Relaxed surfaces of Mg17AuAl11 (Cm)

Miller indices refer to the conventional cell with roughly a = 10.5 Å, b = 14.7 Å, c = 9.1 Å, beta = 125.0°. A slab's termination, or an adsorbate's site, needn't be the most stable one. Unless it was free, the lattice is the bulk crystal's, which may come from another functional.

A (001) slab (11 Al, 1 Au and 17 Mg atoms), relaxed in RPBE with the first 7 atoms held:
29
Lattice="9.1525 0 0 -3.0122 8.6426 0 0 0 20.2772" pbc="T T F"
Mg 0.01 0.014 10.176
Mg 3.156 0.015 10.165
Mg 4.516 2.747 10.157
Mg -1.024 2.985 10.165
Mg 1.108 5.169 10.157
Al 5.55 5.469 10.168
Al 3.338 7.041 10.168
Mg 3.997 1.629 7.223
Mg 0.223 4.311 7.223
Al 8.556 1.547 7.517
Al -1.355 8.589 7.517
Mg 6.316 3.778 7.648
Mg 1.488 7.208 7.648
Mg 5.109 7.191 7.583
Mg 3.334 4.693 7.784
Al 6.299 0.781 8.78
Al 1.697 2.388 8.837
Al -1.336 6.205 8.78
Au 1.753 2.468 11.474
Al 6.311 0.787 11.568
Al -1.334 6.219 11.568
Mg 3.348 4.712 12.394
Mg 6.348 3.781 12.695
Mg 1.481 7.239 12.695
Al 8.588 1.569 12.801
Mg 5.129 7.219 12.76
Al -1.345 8.626 12.801
Mg 3.971 1.676 13.044
Mg 0.276 4.302 13.044

A (001) slab with N added as an adsorbate (11 Al, 1 Au, 17 Mg and 1 N atoms), relaxed in RPBE with the first 18 atoms held:
30
Lattice="9.1525 0 0 -3.0122 8.6426 0 0 0 20.2772" pbc="T T F"
Mg 3.997 1.629 5.973
Mg 0.223 4.311 5.973
Al 8.556 1.547 6.267
Mg 5.109 7.191 6.333
Al -1.355 8.589 6.267
Mg 6.316 3.778 6.398
Mg 1.488 7.208 6.398
Mg 3.334 4.693 6.534
Al 6.299 0.781 7.53
Al -1.336 6.205 7.53
Al 1.697 2.388 7.587
Mg 0.01 0.014 8.926
Mg 3.156 0.015 8.915
Mg 4.516 2.747 8.907
Mg -1.024 2.985 8.915
Mg 1.108 5.169 8.907
Al 5.55 5.469 8.918
Al 3.338 7.041 8.918
Au 1.673 2.355 10.234
Al 6.237 0.808 10.266
Al -1.29 6.156 10.266
Mg 3.298 4.642 11.09
Mg 6.319 3.757 11.434
Mg 1.468 7.203 11.434
Mg 5.039 7.092 11.627
Al 8.507 1.549 11.655
Al -1.337 8.543 11.655
Mg 3.935 1.649 11.772
Mg 0.262 4.259 11.772
N 6.123 8.618 12.358

A (001) slab with N added as an adsorbate (11 Al, 1 Au, 17 Mg and 1 N atoms), relaxed in RPBE with the first 18 atoms held:
30
Lattice="9.1525 0 0 -3.0122 8.6426 0 0 0 20.2772" pbc="T T F"
Mg 3.997 1.629 5.973
Mg 0.223 4.311 5.973
Al 8.556 1.547 6.267
Mg 5.109 7.191 6.333
Al -1.355 8.589 6.267
Mg 6.316 3.778 6.398
Mg 1.488 7.208 6.398
Mg 3.334 4.693 6.534
Al 6.299 0.781 7.53
Al -1.336 6.205 7.53
Al 1.697 2.388 7.587
Mg 0.01 0.014 8.926
Mg 3.156 0.015 8.915
Mg 4.516 2.747 8.907
Mg -1.024 2.985 8.915
Mg 1.108 5.169 8.907
Al 5.55 5.469 8.918
Al 3.338 7.041 8.918
Au 1.726 2.55 10.203
Al -1.33 6.289 10.316
Al 6.29 0.675 10.487
N 3.276 7.365 10.878
Mg 3.338 4.979 11.022
Mg 6.329 3.842 11.418
Mg 1.274 7.314 11.517
Mg 5.281 7.303 11.511
Al 1.699 0.1 11.557
Al -0.554 1.658 11.563
Mg 3.921 1.876 11.807
Mg 0.261 4.357 11.806

A (001) slab with N added as an adsorbate (11 Al, 1 Au, 17 Mg and 1 N atoms), relaxed in RPBE with the first 18 atoms held:
30
Lattice="9.1525 0 0 -3.0122 8.6426 0 0 0 20.2772" pbc="T T F"
Mg 3.971 1.676 5.983
Mg 0.276 4.302 5.983
Al 8.588 1.569 6.226
Al -1.345 8.626 6.226
Mg 6.348 3.781 6.332
Mg 1.481 7.239 6.332
Mg 5.129 7.219 6.267
Mg 3.348 4.712 6.633
Al 6.311 0.787 7.459
Al -1.334 6.219 7.459
Au 1.753 2.468 7.553
Mg 0.01 0.014 8.851
Mg 3.156 0.015 8.862
Mg 4.516 2.747 8.87
Mg -1.024 2.985 8.862
Mg 1.108 5.169 8.87
Al 5.55 5.469 8.859
Al 3.338 7.041 8.859
Al 1.781 2.417 10.158
Al 6.353 0.807 10.259
Al -1.418 6.173 10.412
N 5.896 5.543 10.815
Mg 3.62 4.795 11.045
Mg 1.559 7.226 11.378
Al 1.746 0.022 11.523
Al -0.503 1.625 11.505
Mg 6.473 3.62 11.451
Mg 5.147 7.395 11.468
Mg 4.055 1.669 11.811
Mg 0.435 4.336 11.818

A (11-1) slab (11 Al, 1 Au and 17 Mg atoms), relaxed in RPBE with the first 7 atoms held:
29
Lattice="9.1525 0 0 3.0608 8.6598 0 0 0 20.3239" pbc="T T F"
Mg 0.01 0.009 10.176
Mg 3.156 0 10.183
Al 6.361 1.61 10.181
Al 8.604 3.15 10.197
Mg 4.068 3.416 10.205
Mg 11.161 5.696 10.158
Mg 7.621 5.908 10.173
Mg 7.063 7.005 7.243
Mg 3.246 4.319 7.269
Al 1.674 0.035 7.51
Al 11.608 7.095 7.508
Mg 8.145 1.453 7.599
Mg 9.352 4.846 7.645
Mg 4.496 1.42 7.653
Mg 6.365 3.939 7.897
Al 1.676 2.416 8.784
Al 4.744 6.261 8.843
Al 9.359 7.881 8.782
Al 4.755 6.273 11.537
Au 1.7 2.408 11.596
Al 9.377 7.885 11.579
Mg 6.363 3.94 12.465
Mg 4.49 1.419 12.708
Mg 9.37 4.817 12.673
Al 1.709 0.072 12.845
Mg 8.188 1.475 12.762
Al 11.633 7.119 12.847
Mg 3.209 4.292 13.051
Mg 7.084 7.012 13.113

A (11-1) slab with N added as an adsorbate (11 Al, 1 Au, 17 Mg and 1 N atoms), relaxed in RPBE with the first 18 atoms held:
30
Lattice="9.1525 0 0 3.0608 8.6598 0 0 0 20.3239" pbc="T T F"
Mg 3.209 4.292 6.023
Mg 7.084 7.012 5.961
Al 1.709 0.072 6.229
Al 11.633 7.119 6.227
Mg 8.188 1.475 6.312
Mg 4.49 1.419 6.366
Mg 9.37 4.817 6.401
Mg 6.363 3.94 6.609
Au 1.7 2.408 7.478
Al 4.755 6.273 7.537
Al 9.377 7.885 7.495
Mg 0.01 0.009 8.898
Mg 3.156 0 8.891
Al 6.361 1.61 8.893
Al 8.604 3.15 8.877
Mg 4.068 3.416 8.869
Mg 11.161 5.696 8.916
Mg 7.621 5.908 8.901
Al 4.845 6.24 10.2
Al 9.413 7.866 10.315
Al 1.666 2.468 10.456
N 8.995 3.102 10.801
Mg 6.623 3.875 11.022
Mg 4.588 1.423 11.425
Mg 8.181 1.283 11.485
Mg 9.522 5.014 11.52
Al 2.559 7.035 11.531
Al 4.822 8.631 11.544
Mg 3.487 4.314 11.841
Mg 7.129 6.981 11.842

A (11-1) slab with N added as an adsorbate (11 Al, 1 Au, 17 Mg and 1 N atoms), relaxed in RPBE with the first 18 atoms held:
30
Lattice="9.1525 0 0 3.0608 8.6598 0 0 0 20.3239" pbc="T T F"
Mg 3.209 4.292 6.023
Mg 7.084 7.012 5.961
Al 1.709 0.072 6.229
Al 11.633 7.119 6.227
Mg 8.188 1.475 6.312
Mg 4.49 1.419 6.366
Mg 9.37 4.817 6.401
Mg 6.363 3.94 6.609
Au 1.7 2.408 7.478
Al 4.755 6.273 7.537
Al 9.377 7.885 7.495
Mg 0.01 0.009 8.898
Mg 3.156 0 8.891
Al 6.361 1.61 8.893
Al 8.604 3.15 8.877
Mg 4.068 3.416 8.869
Mg 11.161 5.696 8.916
Mg 7.621 5.908 8.901
Al 4.745 6.14 10.212
Al 1.69 2.352 10.288
Al 9.34 7.994 10.485
N 6.301 1.296 10.854
Mg 6.34 3.665 11.034
Mg 9.336 4.783 11.408
Mg 4.293 1.341 11.515
Mg 8.306 1.367 11.488
Al 2.478 7.001 11.539
Al 4.761 8.574 11.536
Mg 3.235 4.26 11.828
Mg 7.015 6.812 11.834

A (11-1) slab with N added as an adsorbate (11 Al, 1 Au, 17 Mg and 1 N atoms), relaxed in RPBE with the first 18 atoms held:
30
Lattice="9.1525 0 0 3.0608 8.6598 0 0 0 20.3239" pbc="T T F"
Mg 3.246 4.319 6.019
Mg 7.063 7.005 5.993
Al 1.674 0.035 6.26
Mg 8.145 1.453 6.349
Al 11.608 7.095 6.258
Mg 4.496 1.42 6.403
Mg 9.352 4.846 6.395
Mg 6.365 3.939 6.647
Al 1.676 2.416 7.534
Al 9.359 7.881 7.532
Al 4.744 6.261 7.593
Mg 0.01 0.009 8.926
Mg 3.156 0 8.933
Al 6.361 1.61 8.931
Al 8.604 3.15 8.947
Mg 11.161 5.696 8.908
Mg 7.621 5.908 8.923
Mg 4.068 3.416 8.955
Au 1.743 2.482 10.285
Al 4.75 6.291 10.285
Al 9.335 7.856 10.283
Mg 6.362 3.984 11.148
Mg 4.526 1.442 11.443
Mg 9.37 4.844 11.418
Mg 8.137 1.572 11.637
Al 1.719 0.214 11.69
Al 11.578 7.129 11.713
Mg 3.215 4.325 11.803
Mg 7.069 7.046 11.844
N 0.04 0.032 12.403
